Relaxed structures from a DFT study of 4H-SiC (P63mc) with P on 2.08% of the C sites (1.0×10²¹ cm⁻³); periodic array of neutral dopants, site beside 4 Si (hexagonal), at the undoped r2SCAN lattice

They can include metastable forms, forms that only their symmetry keeps from distorting, and reference structures, such as a clean host or a free molecule. Many lattices were held, and may come from another functional.

A doped cell (47 C, 1 P and 48 Si atoms), relaxed in r2SCAN on the undoped crystal's lattice:
96
Lattice="0 0 -10.0772 -9.2335 -5.3309 0 -9.2335 5.3309 0" pbc="T T T"
Si -13.858 -2.659 -10.073
Si -7.687 -2.659 -10.073
Si -15.379 0.003 -10.073
Si -12.313 -0.01 -10.073
Si -9.231 -0.01 -10.073
Si -6.165 0.003 -10.073
C -9.206 -5.315 -8.236
C -10.772 -2.67 -8.184
C -7.689 -2.663 -8.188
C -4.613 -2.663 -8.184
C -15.384 0.004 -8.188
C -12.311 -0.006 -8.188
C -9.234 -0.006 -8.188
C -6.161 0.004 -8.188
C -3.105 0.016 -8.236
C -10.772 2.634 -8.236
C -7.698 2.668 -8.184
C -4.622 2.668 -8.188
Si -1.539 -0.888 -7.816
Si -6.153 -3.552 -7.556
Si -12.32 -3.548 -7.566
Si -9.225 -3.548 -7.566
Si -16.919 -0.884 -7.566
Si -13.85 -0.888 -7.559
Si -10.772 -0.892 -7.556
Si -7.695 -0.888 -7.559
Si -4.626 -0.884 -7.566
Si -12.312 1.767 -7.566
Si -9.232 1.767 -7.566
Si -6.158 1.779 -7.556
C -12.338 -3.511 -5.665
C -9.206 -3.511 -5.665
C -6.148 -3.549 -5.663
C -16.877 -0.886 -5.665
C -13.85 -0.888 -5.666
C -10.772 -0.897 -5.663
C -7.695 -0.888 -5.666
C -4.667 -0.886 -5.665
P -1.539 -0.888 -5.659
C -12.335 1.732 -5.665
C -9.21 1.732 -5.665
C -6.163 1.781 -5.663
Si -10.772 -2.663 -5.033
Si -4.619 -2.667 -5.033
Si -13.876 -2.642 -5.033
Si -7.668 -2.642 -5.033
Si -15.355 0.011 -5.033
Si -12.319 -0.035 -5.033
Si -9.226 -0.035 -5.033
Si -6.189 0.011 -5.033
Si -7.693 2.664 -5.033
Si -9.019 -5.207 -4.949
Si -3.292 0.124 -4.949
Si -10.772 2.418 -4.949
C -10.772 -2.665 -3.15
C -4.617 -2.665 -3.15
C -7.695 2.665 -3.15
C -9.206 -5.315 -3.106
C -13.858 -2.659 -3.147
C -7.686 -2.659 -3.147
C -15.379 0.004 -3.147
C -12.313 -0.01 -3.147
C -9.232 -0.011 -3.147
C -6.166 0.004 -3.147
C -3.105 0.016 -3.106
C -10.772 2.634 -3.106
Si -10.772 -4.433 -2.517
Si -7.663 -4.424 -2.499
Si -15.39 -1.769 -2.514
Si -12.317 -1.782 -2.514
Si -9.227 -1.782 -2.514
Si -6.155 -1.769 -2.514
Si -3.086 -1.782 -2.517
Si -13.843 0.885 -2.514
Si -10.772 0.852 -2.499
Si -7.702 0.885 -2.514
Si -4.648 0.907 -2.499
Si -9.225 3.549 -2.517
C -10.772 -4.44 -0.632
C -7.672 -4.43 -0.623
C -15.394 -1.772 -0.621
C -12.313 -1.784 -0.621
C -9.231 -1.784 -0.621
C -6.151 -1.772 -0.621
C -3.08 -1.778 -0.632
C -13.843 0.89 -0.621
C -10.772 0.863 -0.623
C -7.702 0.89 -0.621
C -4.639 0.901 -0.623
C -9.231 3.553 -0.632
Si -9.214 -5.32 -0.038
Si -10.772 -2.667 0
Si -4.615 -2.664 0
Si -3.097 0.011 -0.038
Si -10.772 2.643 -0.038
Si -7.696 2.666 0

A doped cell (47 C, 1 P and 48 Si atoms), relaxed in r2SCAN on the undoped crystal's lattice:
96
Lattice="0 0 -10.0772 -9.2335 -5.3309 0 -9.2335 5.3309 0" pbc="T T T"
Si -4.621 -2.668 -10.073
Si -9.233 0.006 -10.073
Si -4.612 2.663 -10.073
C -4.623 -2.669 -8.186
C -10.798 -2.622 -8.191
C -7.669 -2.622 -8.191
C -15.339 0 -8.191
C -12.311 0 -8.193
C -9.233 0.007 -8.186
C -6.156 0 -8.193
C -3.128 0 -8.191
P 0 0 -8.205
C -10.797 2.621 -8.191
C -7.67 2.621 -8.191
C -4.611 2.662 -8.186
Si -6.153 -3.553 -7.552
Si -13.817 -0.897 -7.556
Si -10.781 -0.855 -7.556
Si -7.685 -0.855 -7.556
Si -4.65 -0.897 -7.556
Si -12.335 1.753 -7.556
Si -9.233 1.774 -7.552
Si -6.132 1.753 -7.556
Si -3.08 1.778 -7.552
Si -9.233 -3.311 -7.477
Si -1.749 -1.01 -7.477
Si -7.484 4.321 -7.477
C -6.159 -3.556 -5.659
C -13.841 -0.892 -5.663
C -10.774 -0.879 -5.663
C -7.693 -0.879 -5.663
C -4.626 -0.892 -5.663
C -12.319 1.771 -5.663
C -9.233 1.781 -5.659
C -6.148 1.771 -5.663
C -3.074 1.775 -5.659
C -9.233 -3.522 -5.625
C -1.567 -0.905 -5.625
C -7.667 4.426 -5.625
Si 0 0 -5.053
Si -4.619 -2.667 -5.035
Si -10.785 -2.647 -5.023
Si -7.682 -2.647 -5.023
Si -15.367 0.001 -5.023
Si -12.311 0 -5.031
Si -9.233 0.003 -5.035
Si -6.156 0 -5.031
Si -3.1 0.001 -5.023
Si -10.782 2.645 -5.023
Si -7.685 2.645 -5.023
Si -4.614 2.664 -5.035
C 0 0 -3.159
C -10.778 -2.652 -3.15
C -7.689 -2.652 -3.15
C -4.617 -2.665 -3.148
C -15.374 -0.002 -3.15
C -12.311 0 -3.146
C -9.233 0 -3.148
C -6.156 0 -3.146
C -3.092 -0.002 -3.15
C -10.781 2.654 -3.15
C -7.686 2.654 -3.15
C -4.617 2.666 -3.148
Si -7.672 -4.43 -2.557
Si -1.561 0.901 -2.557
Si -9.233 3.528 -2.557
Si -12.317 -1.772 -2.515
Si -9.233 -1.774 -2.518
Si -6.15 -1.772 -2.515
Si -3.081 -1.779 -2.518
Si -13.843 0.891 -2.515
Si -10.774 0.881 -2.515
Si -7.693 0.881 -2.515
Si -4.624 0.891 -2.515
Si -6.153 3.552 -2.518
C -7.667 -4.426 -0.67
C -1.567 0.905 -0.67
C -9.233 3.522 -0.67
C -12.314 -1.774 -0.624
C -9.233 -1.774 -0.623
C -6.153 -1.774 -0.624
C -3.08 -1.778 -0.623
C -13.847 0.89 -0.624
C -10.773 0.885 -0.624
C -7.694 0.885 -0.624
C -4.62 0.89 -0.624
C -6.153 3.553 -0.623
Si 0 0 -0.276
Si -10.775 -2.655 -0.007
Si -7.692 -2.655 -0.007
Si -15.379 -0.003 -0.007
Si -12.311 0 -0.002
Si -6.156 0 -0.002
Si -3.088 -0.003 -0.007
Si -10.78 2.658 -0.007
Si -7.687 2.658 -0.007
